Relaxed surfaces of Ni7Pd3Au2 (P-1)

Miller indices refer to the conventional cell with roughly a = 4.8 Å, b = 4.9 Å, c = 15.6 Å, alpha = 81.1°, beta = 98.5°, gamma = 119.9°. A slab's termination, or an adsorbate's site, needn't be the most stable one. Unless it was free, the lattice is the bulk crystal's, which may come from another functional.

A (001) slab (4 Au, 14 Ni and 6 Pd atoms, net moment 12.2 μB), relaxed in r2SCAN:
24
Lattice="4.8533 0 0 -2.4228 4.2134 0 0 0 27.343" pbc="T T F"
Au 0.287 2.117 7.069
Au 2.715 3.506 7.068
Ni 2.723 0.705 7.288
Pd 1.122 0.703 9.359
Pd 3.566 2.104 9.432
Pd 1.14 3.516 9.43
Ni 3.761 0.704 11.618
Ni 0.102 2.807 11.637
Ni 2.526 2.82 11.637
Ni 1.345 0.706 11.738
Ni 0.113 1.412 13.672
Ni 2.54 1.412 13.672
Ni -1.098 3.519 13.672
Ni 1.329 3.519 13.672
Ni -1.118 2.118 15.605
Ni 0.125 0.017 15.706
Ni 2.555 0.004 15.706
Ni 1.319 2.121 15.725
Pd 1.514 0.72 17.911
Pd 1.517 3.522 17.913
Pd -0.895 2.122 17.984
Ni 2.357 2.119 20.055
Au -0.06 0.707 20.274
Au -0.057 3.532 20.275
